Relaxed structures from a DFT study of H on O's site in a stack of amorphous Al2O3 between Mo(110) electrodes with 6.2 more O per nm²

They can include metastable forms and reference structures, such as a clean host or a free molecule. Learned potentials proposed many of the starting structures, and made any amorphous part.

A periodic cell (Al66HMo80O112), relaxed in r2SCAN:
259
Lattice="10.3305 0 0 -0.961 10.8722 0 -0.2995 -0.2662 28.168" pbc="T T T"
Mo 1.623 2.415 0.007
Mo 9.389 2.94 0.016
Mo 6.517 3.775 0.013
Mo 4.079 4.488 0.038
Mo 8.815 5.78 0.038
Mo 0.989 7.772 0.018
Mo 6.894 1.083 0.111
Mo 4.267 1.647 0.123
Mo 1.069 5.227 0.072
Mo 3.43 9.924 0.088
Mo 0.832 10.59 0.113
Mo 3.587 7.2 0.183
Mo -0.44 9.539 2.137
Mo 7.281 10.145 2.134
Mo 2.947 0.7 2.228
Mo 7.955 1.994 2.215
Mo 2.683 3.419 2.185
Mo 0.016 4.056 2.249
Mo 7.703 4.757 2.188
Mo 2.438 6.116 2.22
Mo -0.205 6.852 2.227
Mo 7.467 7.494 2.176
Mo 4.851 8.141 2.201
Mo 0.298 1.373 2.252
Mo 5.331 2.699 2.262
Mo 5.083 5.422 2.259
Mo 2.175 8.855 2.273
Mo 4.636 10.803 2.26
Mo 9.415 0.354 4.421
Mo 3.899 4.43 4.446
Mo 6.304 6.468 4.415
Mo 1.008 7.841 4.416
Mo 8.682 8.529 4.431
Mo 6.82 1.023 4.471
Mo 4.15 1.703 4.468
Mo 1.497 2.393 4.455
Mo 9.178 3.095 4.457
Mo 6.552 3.723 4.464
Mo 1.242 5.135 4.454
Mo 8.926 5.795 4.46
Mo 3.652 7.159 4.455
Mo 6.056 9.196 4.462
Mo 3.434 9.864 4.464
Mo 0.766 10.543 4.452
Mo 5.072 5.418 6.627
Mo 7.49 7.53 6.618
Mo -0.431 9.557 6.609
Mo 2.975 0.672 6.713
Mo 0.295 1.386 6.669
Mo 7.996 2.017 6.72
Mo 5.382 2.691 6.674
Mo 2.694 3.398 6.652
Mo 0.031 4.093 6.705
Mo 7.717 4.775 6.671
Mo 2.445 6.115 6.655
Mo -0.218 6.829 6.7
Mo 4.878 8.125 6.704
Mo 2.231 8.833 6.706
Mo 7.264 10.217 6.746
Mo 5.637 -0.054 6.788
Mo 4.184 1.649 8.84
Mo 3.968 4.274 8.837
Mo 1.341 5.119 8.847
Mo 8.838 5.934 8.758
Mo 6.17 6.225 8.781
Mo 0.999 7.953 8.795
Mo 9.649 0.412 8.882
Mo 1.555 2.354 8.886
Mo 9.216 3.293 8.9
Mo 6.652 3.603 8.92
Mo 8.835 8.679 8.877
Mo 6.084 8.861 8.939
Mo 0.882 10.534 8.891
Mo 3.59 7.121 9.046
Mo 3.55 9.71 8.961
Mo 6.839 1.064 9.086
O 7.469 7.458 10.041
O -0.296 4.992 10.147
O 5.012 0.382 10.249
O 2.613 1.15 10.217
O 2.313 3.863 10.236
O 1.751 6.669 10.232
O 7.007 10.438 10.186
O -0.057 2.17 10.297
O 4.579 5.735 10.252
O 4.559 8.526 10.528
O 6.543 4.292 10.961
Al 0.217 6.561 11.324
Al 3.697 0.398 11.563
O 7.228 1.564 11.586
Al 2.735 3.262 11.797
Al 5.281 5.219 11.813
Al 7.587 7.296 11.801
Al 8.118 0.095 11.901
Al -0.087 2.215 12.063
Al 7.329 3.19 12.062
O 8.908 6.242 12.15
O 0.428 8.225 12.091
O 3.99 2.079 12.159
O 9.848 0.499 12.285
O 5.916 6.844 12.32
O 8.032 8.953 12.3
Al 4.607 8.206 12.363
Al -0.42 9.825 12.412
O 1.277 10.499 12.351
O 9.018 3.424 12.572
O 3.678 4.619 12.621
O 3.68 9.975 12.614
O 0.885 5.553 12.688
O 3.072 7.359 12.701
Al 1.988 8.861 12.769
O 1.409 2.788 12.902
O 6.085 3.884 13.329
Al 2.49 5.821 13.344
Al 9.576 4.975 13.352
Al 4.694 2.715 13.628
O 6.56 10.569 13.593
Al 7.782 9.373 14.03
Al 4.766 10.521 14.05
O 5.02 8.638 14.149
O 5.625 1.428 14.3
O -0.813 9.66 14.263
O 8.167 5.409 14.446
O 1.728 8.682 14.502
Al 1.752 3.289 14.723
O 0.094 4.195 14.827
O 3.409 2.578 14.865
Al 6.812 4.345 14.911
O 2.292 5.163 15.003
O 7.406 8.017 15.046
Al 0.17 8.776 15.443
O 8.024 3.072 15.459
O -0.18 7.012 15.489
Al 8.4 6.669 15.598
Al 5.63 7.776 15.593
O 3.678 10.569 15.562
O 5.897 5.916 15.674
Al 2.829 9.109 15.786
Al 4.702 1.549 15.934
O 5.597 3.434 16.119
Al 0.837 5.622 16.082
O 0.97 2.42 16.197
Al 9.631 3.25 16.259
O 3.929 7.858 16.359
O 1.384 9.303 16.789
Al 7.184 2.632 16.966
O 9.188 9.2 16.995
O 6.197 1.153 17.055
O 6.282 9.094 17.084
O -0.397 4.79 17.187
Al 5.67 4.949 17.191
O 8.028 6.713 17.319
O 3.446 1.466 17.418
O 1.819 6.377 17.469
O 8.845 2.184 17.643
Al 1.704 1.839 17.654
Al 7.788 8.414 17.721
O 7.207 4.279 17.77
Al 3.5 6.997 17.795
Al 5.669 10.544 17.915
Al 0.208 9.648 17.991
H 4.2 4.203 18.105
O 5.15 6.375 18.2
O 1.192 0.416 18.526
Al 8.669 5.315 18.462
O 4.166 10.025 18.683
Al 4.073 0.526 18.807
O 1.87 3.061 18.985
Al 1.086 6.93 19.063
O 7.523 0.373 19.304
Al 3.62 3.226 19.268
O 2.903 7.696 19.311
Al 8.723 2.017 19.42
O 0.298 8.588 19.357
O -0.576 6.426 19.461
O 7.506 8.197 19.504
O 4.788 1.907 19.604
Al 6.208 6.819 19.641
O 9.47 3.817 19.77
O 7.435 5.636 19.867
O 2.109 10.505 19.977
Al 0.867 4.093 20.131
O 1.802 5.629 20.142
O 7.251 2.811 20.227
O 9.994 1.111 20.343
Al 3.254 9.181 20.299
Al 1.322 0.144 20.446
Al 9.168 7.962 20.436
O 4.88 6.641 20.773
Al 6.708 0.202 20.85
O 3.861 3.673 20.923
Al 7.808 4.335 20.945
Al 3.101 6.522 21.014
Al 5.552 2.884 21.055
O 4.733 9.641 21.203
O -0.804 9.692 21.329
O 2.572 8.115 21.706
O 1.212 3.67 21.849
Al 9.522 0.365 21.895
O 1.894 0.856 21.922
O 6.192 4.413 21.892
O 6.098 1.455 22.006
O 6.967 10.386 21.969
O 9.046 7.447 22.197
O 8.939 4.637 22.279
O 8.901 2.01 22.391
Al 2.926 3.849 22.519
O 3.452 5.577 22.511
Al 5.309 5.906 22.456
Al 5.83 9.099 22.532
Al -0.301 3.322 22.708
O 6.27 7.427 22.691
Al 7.369 1.891 23.189
Al -1.011 9.054 23.175
Al 2.964 0.84 23.255
O 3.752 2.468 23.289
Al 8.942 6.053 23.307
Al 2.176 8.506 23.382
O -0.155 0.029 23.536
O 2.814 10.134 23.682
O 0.49 8.497 23.905
O 5.298 9.14 24.205
O 0.146 2.942 24.335
O 7.081 3.238 24.256
O 0.047 5.738 24.286
O 5.168 5.867 24.359
O 7.615 6.053 24.438
O 7.89 8.91 24.351
O 7.368 0.778 24.54
O 2.518 7.28 24.622
Al 6.599 7.592 24.6
O 2.576 4.26 24.671
Al 0.469 1.202 24.77
O 2.2 1.251 24.811
Al 3.482 5.829 25.047
Al 4.088 10.178 25.006
Al 6.453 4.73 25.065
Al 3.583 2.565 25.203
Al 0.703 7.187 25.237
Al 7.513 10.451 25.243
O 4.863 1.047 25.335
Al 0.826 4.376 25.299
Al 6.315 2.074 25.475
O 5.139 3.498 25.69
O 9.866 0.398 26.005
O 1.264 5.856 26.401
O 6.582 7.686 26.464
O -0.36 8 26.467
O 4.093 9.322 26.523
O 0.355 3.423 26.801
O 7.02 4.945 26.806
O 4.047 5.82 26.755
O 7.307 2.272 26.922
O 6.718 10.38 26.888
O 2.982 2.637 26.952
Mo 8.37 7.892 27.896
Mo 5.87 6.315 27.974
Mo 5.674 8.891 27.988
Mo 9.358 0.225 28.086

A periodic cell (Al66HMo80O112), relaxed in r2SCAN:
259
Lattice="10.3305 0 0 -0.961 10.8722 0 -0.2995 -0.2662 28.168" pbc="T T T"
Mo 1.609 2.457 0.022
Mo 9.369 2.973 0.033
Mo 6.501 3.829 0.038
Mo 4.065 4.522 0.04
Mo 8.792 5.829 0.039
Mo 0.965 7.817 0.001
Mo 6.872 1.127 0.129
Mo 4.247 1.69 0.127
Mo 1.057 5.286 0.105
Mo 3.413 9.956 0.08
Mo 0.822 10.629 0.113
Mo 3.563 7.245 0.195
Mo -0.457 9.579 2.14
Mo 7.261 10.189 2.143
Mo 2.933 0.736 2.234
Mo 7.938 2.033 2.23
Mo 2.668 3.46 2.196
Mo 7.682 4.801 2.197
Mo 2.414 6.166 2.235
Mo -0.232 6.898 2.231
Mo 7.447 7.536 2.181
Mo 4.829 8.185 2.207
Mo 0.284 1.411 2.261
Mo 5.31 2.738 2.275
Mo -0.003 4.098 2.26
Mo 5.062 5.464 2.267
Mo 2.149 8.897 2.282
Mo 4.614 10.843 2.266
Mo 9.399 0.39 4.43
Mo 6.279 6.509 4.421
Mo 0.982 7.891 4.434
Mo 8.659 8.571 4.441
Mo 6.795 1.064 4.478
Mo 4.134 1.739 4.481
Mo 1.483 2.43 4.458
Mo 9.157 3.136 4.462
Mo 6.534 3.764 4.472
Mo 3.879 4.464 4.455
Mo 1.216 5.183 4.462
Mo 8.906 5.843 4.472
Mo 3.628 7.198 4.459
Mo 6.036 9.234 4.468
Mo 3.413 9.902 4.473
Mo 0.745 10.585 4.469
Mo 5.048 5.452 6.628
Mo 7.471 7.582 6.629
Mo 2.958 0.704 6.731
Mo 0.281 1.444 6.667
Mo 7.978 2.053 6.718
Mo 5.364 2.711 6.702
Mo 2.679 3.437 6.65
Mo 0.011 4.139 6.704
Mo 7.693 4.819 6.685
Mo 2.418 6.154 6.657
Mo -0.254 6.887 6.721
Mo 4.842 8.157 6.709
Mo 2.193 8.86 6.716
Mo -0.461 9.618 6.656
Mo 7.226 10.263 6.742
Mo 5.612 -0.035 6.797
Mo 1.326 5.161 8.847
Mo 8.796 5.995 8.762
Mo 6.12 6.241 8.778
Mo 0.953 8.018 8.817
Mo 9.67 0.547 8.872
Mo 4.185 1.663 8.87
Mo 1.564 2.41 8.9
Mo 9.201 3.351 8.907
Mo 6.639 3.612 8.928
Mo 3.918 4.292 8.857
Mo 6.025 8.829 8.941
Mo 8.695 8.829 8.913
Mo 0.928 10.563 8.908
Mo 3.501 9.741 8.982
Mo 6.87 1.119 9.135
Mo 3.549 7.125 9.056
O 7.481 7.389 10.046
O -0.324 5.03 10.135
O 7.175 10.298 10.131
O 2.291 3.924 10.242
O 1.71 6.699 10.231
O 5.035 0.38 10.256
O -0.062 2.2 10.285
O 4.581 5.73 10.252
O 2.627 1.385 10.41
O 4.531 8.506 10.533
O 6.53 4.199 10.968
Al 0.212 6.503 11.351
O 7.307 1.456 11.479
Al 3.753 0.325 11.593
Al 2.797 2.974 11.647
Al 5.267 5.135 11.804
Al 7.585 7.229 11.807
Al 8.192 -0.026 11.863
Al -0.055 2.161 12.055
Al 7.328 3.079 12.05
O 0.431 8.162 12.101
O 9.905 0.434 12.243
O 4.111 1.951 12.249
O 8.908 6.185 12.164
O 5.917 6.766 12.312
O 8.022 8.896 12.301
O 1.324 10.416 12.332
Al 4.622 8.134 12.374
Al -0.375 9.773 12.421
O 9.018 3.341 12.561
O 3.706 4.471 12.584
O 3.722 9.898 12.625
O 0.882 5.48 12.681
O 3.094 7.26 12.71
Al 2.01 8.768 12.77
O 1.463 2.688 12.866
O 6.123 3.806 13.331
Al 9.586 4.892 13.347
Al 2.517 5.671 13.288
O 6.609 10.546 13.577
Al 4.716 2.675 13.696
Al 7.802 9.317 14.036
Al 4.812 10.477 14.049
O 5.1 8.588 14.131
O -0.788 9.603 14.256
O 5.671 1.379 14.361
O 8.204 5.352 14.447
O 1.746 8.629 14.499
Al 1.77 3.174 14.701
O 0.112 4.078 14.805
O 3.417 2.463 14.912
Al 6.841 4.305 14.891
O 2.309 5.047 14.966
O 7.463 7.96 15.065
O 8.029 3.019 15.43
Al 0.19 8.707 15.445
O -0.14 6.934 15.479
O 3.71 10.482 15.546
Al 8.444 6.594 15.614
Al 5.674 7.731 15.586
O 5.948 5.882 15.663
Al 2.849 9.038 15.788
Al 4.681 1.428 15.963
O 5.597 3.42 16.108
Al 0.861 5.523 16.051
O 0.986 2.301 16.2
Al 9.643 3.154 16.247
O 3.961 7.783 16.326
O 1.414 9.225 16.793
Al 7.154 2.58 16.905
O 9.238 9.114 16.982
O 6.174 1.103 17.096
O 6.316 9.036 17.069
O -0.385 4.702 17.161
Al 5.713 4.92 17.169
O 8.072 6.631 17.338
O 1.847 6.291 17.436
O 3.48 1.335 17.466
Al 1.746 1.693 17.65
O 8.8 2.09 17.591
Al 7.824 8.346 17.691
O 7.205 4.195 17.786
Al 3.518 6.95 17.771
Al 5.687 10.473 17.929
H 3.944 4.195 18.038
Al 0.25 9.543 18.01
O 5.161 6.304 18.201
Al 8.715 5.193 18.501
O 1.132 0.307 18.571
O 4.174 9.902 18.623
Al 4.151 0.483 18.868
O 1.677 2.92 18.97
Al 1.126 6.764 19.056
O 7.566 0.306 19.306
Al 8.496 1.923 19.331
Al 2.988 4.042 19.345
O 2.913 7.649 19.286
O 0.308 8.464 19.367
O -0.511 6.291 19.52
O 7.547 8.137 19.473
Al 6.24 6.786 19.619
O 9.27 3.724 19.715
O 7.438 5.591 19.87
O 2.111 10.359 19.893
O 5.092 1.341 20.005
O 2.133 5.467 19.974
Al 0.449 3.015 20.246
Al 3.328 9.13 20.238
O -0.307 1.367 20.337
O 7.149 2.708 20.288
Al 1.431 -0.043 20.445
Al 9.181 7.856 20.385
Al 6.484 0.392 20.812
O 3.776 3.469 20.776
O 4.919 6.662 20.765
Al 7.718 4.264 20.95
Al 3.159 6.543 20.988
Al 5.435 2.778 21.098
O 4.724 9.665 21.202
O -0.838 9.777 21.244
O 2.58 8.086 21.688
O 1.98 0.845 21.821
O 1.096 3.567 21.829
Al 9.497 0.45 21.858
O 6.094 4.385 21.866
O 6.925 10.539 21.923
O 6.063 1.515 22.233
O 9.044 7.506 22.17
O 8.848 4.691 22.274
O 8.929 2.098 22.43
Al 2.873 3.797 22.358
O 3.443 5.495 22.42
Al 5.307 5.915 22.457
Al 5.86 9.197 22.493
O 6.239 7.488 22.695
Al -0.376 3.466 22.86
Al -1.009 9.118 23.138
Al 2.978 0.856 23.224
Al 7.405 1.933 23.248
O 3.692 2.521 23.253
Al 8.897 6.117 23.286
Al 2.183 8.51 23.359
O -0.099 0.086 23.463
O 2.808 10.142 23.669
O 0.484 8.515 23.864
O 5.341 9.235 24.196
O 7.136 3.307 24.306
O 0.014 5.73 24.255
O 5.131 5.889 24.335
O 7.902 8.974 24.32
O 0.131 2.97 24.423
O 7.587 6.126 24.437
O 7.416 0.85 24.615
O 2.499 7.271 24.593
Al 6.584 7.675 24.578
Al 0.469 1.208 24.763
O 2.198 1.272 24.774
O 2.549 4.288 24.76
Al 4.089 10.233 24.984
Al 6.438 4.782 25.065
Al 3.469 5.835 25.066
Al 3.553 2.625 25.179
Al 0.673 7.211 25.209
O 4.856 1.101 25.3
Al 7.491 10.467 25.279
Al 0.818 4.412 25.354
Al 6.303 2.133 25.484
O 5.116 3.546 25.657
O 9.894 0.365 25.996
O 1.209 5.916 26.41
O -0.39 8.03 26.441
O 6.566 7.746 26.452
O 4.085 9.387 26.51
O 6.989 4.993 26.813
O 4.034 5.865 26.769
O 0.326 3.482 26.858
O 6.713 10.42 26.92
O 7.275 2.322 26.952
O 2.964 2.661 26.951
Mo 8.352 7.931 27.887
Mo 5.851 6.366 27.978
Mo 5.648 8.933 27.992
Mo 9.348 0.269 28.092

A periodic cell (Al66HMo80O112), relaxed in r2SCAN:
259
Lattice="10.3305 0 0 -0.961 10.8722 0 -0.2995 -0.2662 28.168" pbc="T T T"
Mo 1.607 2.445 0.025
Mo 9.365 2.971 0.033
Mo 6.497 3.812 0.031
Mo 0.96 7.797 0.026
Mo 6.868 1.123 0.125
Mo 4.244 1.676 0.14
Mo 4.054 4.511 0.059
Mo 1.047 5.25 0.119
Mo 8.787 5.815 0.062
Mo 3.412 9.951 0.08
Mo 0.814 10.619 0.119
Mo 3.56 7.236 0.202
Mo -0.466 9.572 2.147
Mo 7.253 10.183 2.142
Mo 2.926 0.727 2.239
Mo 7.931 2.026 2.229
Mo 2.66 3.452 2.204
Mo 7.674 4.794 2.2
Mo 2.408 6.156 2.243
Mo -0.238 6.888 2.243
Mo 7.437 7.529 2.19
Mo 4.822 8.178 2.209
Mo 0.275 1.405 2.262
Mo 5.306 2.731 2.276
Mo -0.012 4.09 2.272
Mo 5.055 5.456 2.271
Mo 2.142 8.889 2.284
Mo 4.609 10.833 2.269
Mo 9.387 0.385 4.431
Mo 6.269 6.503 4.423
Mo 0.971 7.885 4.437
Mo 8.648 8.567 4.442
Mo 6.785 1.058 4.477
Mo 4.124 1.731 4.482
Mo 1.472 2.423 4.461
Mo 9.145 3.13 4.462
Mo 6.522 3.757 4.475
Mo 3.869 4.456 4.458
Mo 1.205 5.176 4.467
Mo 8.893 5.836 4.477
Mo 3.618 7.191 4.46
Mo 6.026 9.228 4.471
Mo 3.403 9.895 4.474
Mo 0.734 10.578 4.469
Mo 2.664 3.431 6.649
Mo 5.035 5.446 6.629
Mo 7.456 7.577 6.629
Mo 2.943 0.7 6.728
Mo 0.265 1.438 6.666
Mo 7.963 2.048 6.718
Mo 5.351 2.706 6.7
Mo -0.005 4.135 6.705
Mo 7.678 4.815 6.684
Mo 2.403 6.149 6.657
Mo -0.269 6.883 6.721
Mo 4.829 8.151 6.708
Mo 2.179 8.856 6.715
Mo -0.476 9.613 6.654
Mo 7.212 10.257 6.742
Mo 5.598 -0.039 6.793
Mo 1.308 5.158 8.84
Mo 8.776 5.995 8.76
Mo 6.106 6.233 8.78
Mo 0.936 8.015 8.812
Mo 9.651 0.544 8.872
Mo 4.166 1.662 8.86
Mo 1.543 2.406 8.892
Mo 9.18 3.347 8.905
Mo 6.619 3.609 8.928
Mo 3.903 4.291 8.854
Mo 6.013 8.828 8.932
Mo 8.682 8.825 8.913
Mo 0.908 10.563 8.904
Mo 3.531 7.118 9.05
Mo 3.482 9.738 8.971
Mo 6.85 1.114 9.132
O 7.456 7.401 10.044
O -0.346 5.025 10.125
O 7.148 10.306 10.126
O 5.015 0.381 10.242
O 2.272 3.921 10.231
O 1.685 6.695 10.223
O -0.082 2.2 10.28
O 4.561 5.727 10.252
O 2.605 1.376 10.39
O 4.509 8.507 10.51
O 6.494 4.184 10.962
Al 0.177 6.5 11.342
O 7.27 1.456 11.479
Al 3.727 0.331 11.578
Al 2.762 2.978 11.642
Al 5.247 5.132 11.812
Al 7.559 7.241 11.808
Al 8.168 -0.02 11.859
Al -0.086 2.173 12.053
Al 7.287 3.077 12.063
O 0.396 8.168 12.074
O 9.878 0.443 12.236
O 4.083 1.958 12.23
O 8.874 6.188 12.151
O 5.89 6.772 12.302
Al 4.588 8.139 12.338
O 7.996 8.912 12.296
O 1.299 10.416 12.313
Al -0.4 9.782 12.412
O 8.978 3.346 12.545
O 3.673 4.467 12.581
O 3.7 9.916 12.593
O 0.844 5.475 12.66
O 3.064 7.257 12.673
Al 1.979 8.762 12.735
O 1.437 2.686 12.851
O 6.078 3.848 13.328
Al 9.545 4.896 13.35
Al 2.473 5.674 13.277
O 6.591 10.562 13.581
Al 4.667 2.714 13.671
Al 7.796 9.343 14.033
Al 4.79 10.518 14.011
O 5.058 8.6 14.074
O -0.796 9.618 14.249
O 5.659 1.432 14.331
O 8.145 5.364 14.434
O 1.741 8.607 14.465
Al 1.731 3.198 14.696
O 0.057 4.037 14.764
O 3.393 2.487 14.905
Al 6.78 4.328 14.914
O 2.249 5.045 14.939
O 7.427 7.973 15.034
O -0.183 6.948 15.368
Al 0.193 8.71 15.432
O 7.972 3.054 15.452
Al 5.655 7.709 15.475
O 3.703 10.519 15.498
Al 8.428 6.61 15.59
O 5.907 5.92 15.666
Al 2.856 9.049 15.72
Al 4.684 1.471 15.933
Al 0.84 5.596 16.072
O 0.973 2.304 16.198
Al 9.615 3.165 16.218
O 5.565 3.493 16.151
O 4.036 7.899 16.349
O 1.447 9.326 16.736
Al 7.107 2.692 16.952
O 9.29 9.112 16.982
O 6.173 1.166 17.1
O -0.431 4.701 17.124
O 6.43 9.13 17.092
Al 5.669 5.081 17.237
O 8.132 6.665 17.325
O 1.678 6.419 17.364
O 3.524 1.331 17.454
Al 1.793 1.709 17.617
O 8.764 2.125 17.589
Al 7.882 8.356 17.721
O 7.161 4.299 17.83
Al 5.844 10.589 17.869
Al 0.308 9.554 17.988
H 4.138 4.422 18.066
Al 4.201 7.979 18.07
O 5.44 6.687 18.248
O 4.3 9.808 18.42
Al 8.762 5.25 18.492
O 1.199 0.325 18.564
Al 4.244 0.408 18.786
O 1.756 2.985 18.902
Al 1.207 6.79 18.966
O 7.643 0.322 19.318
Al 8.553 1.96 19.328
Al 3.06 4.138 19.262
O 3.058 7.764 19.411
O 0.42 8.515 19.379
O -0.432 6.334 19.518
O 7.673 8.189 19.523
O 9.326 3.735 19.707
Al 6.398 6.86 19.756
O 5.186 1.26 19.936
O 2.201 5.518 19.938
O 7.55 5.63 19.932
O 2.198 10.38 19.876
O 7.186 2.742 20.235
Al 0.526 3.048 20.184
O -0.224 1.385 20.326
Al 1.472 -0.012 20.413
Al 9.305 7.882 20.4
Al 3.186 9.138 20.568
O 3.846 3.452 20.67
Al 6.543 0.358 20.806
O 4.997 6.631 20.802
Al 5.502 2.759 21.012
Al 7.779 4.265 20.956
Al 3.23 6.536 20.974
O 4.744 9.644 21.209
O -0.773 9.79 21.24
Al 9.538 0.443 21.838
O 2.073 0.821 21.805
O 1.157 3.552 21.782
O 2.561 8.021 21.819
O 6.145 4.355 21.861
O 6.966 10.507 21.9
O 6.107 1.512 22.182
Al 2.94 3.759 22.247
O 9.116 7.519 22.193
O 8.909 4.685 22.283
O 8.944 2.091 22.395
O 3.486 5.45 22.393
Al 5.351 5.875 22.471
Al 5.911 9.181 22.511
O 6.289 7.474 22.702
Al -0.317 3.438 22.816
Al 3.018 0.863 23.24
Al 7.422 1.951 23.233
O 3.708 2.539 23.241
Al -0.973 9.127 23.161
Al 8.942 6.114 23.293
O -0.059 0.098 23.447
Al 2.185 8.494 23.479
O 2.835 10.13 23.672
O 0.494 8.531 23.949
O 5.359 9.225 24.195
O 7.151 3.307 24.304
O 0.043 5.741 24.283
O 5.154 5.878 24.339
O 7.918 8.989 24.317
O 0.164 2.972 24.395
O 7.62 6.118 24.438
O 7.429 0.848 24.587
Al 6.623 7.667 24.592
O 2.508 7.244 24.667
Al 0.491 1.214 24.764
O 2.221 1.276 24.774
O 2.57 4.288 24.838
Al 4.122 10.236 24.988
Al 6.465 4.779 25.078
Al 3.502 5.814 25.095
Al 3.56 2.647 25.186
O 4.873 1.105 25.258
Al 0.663 7.2 25.267
Al 7.496 10.476 25.283
Al 0.83 4.408 25.364
Al 6.316 2.13 25.475
O 5.137 3.543 25.669
O 9.899 0.377 25.986
O 1.182 5.912 26.462
O 6.579 7.741 26.455
O -0.413 8.025 26.475
O 4.088 9.384 26.505
O 0.324 3.461 26.848
O 7 4.99 26.821
O 4.056 5.857 26.791
O 7.284 2.311 26.945
O 6.708 10.419 26.912
O 2.976 2.642 26.962
Mo 8.348 7.937 27.916
Mo 5.859 6.359 27.991
Mo 5.647 8.925 27.993
Mo 9.348 0.258 28.095
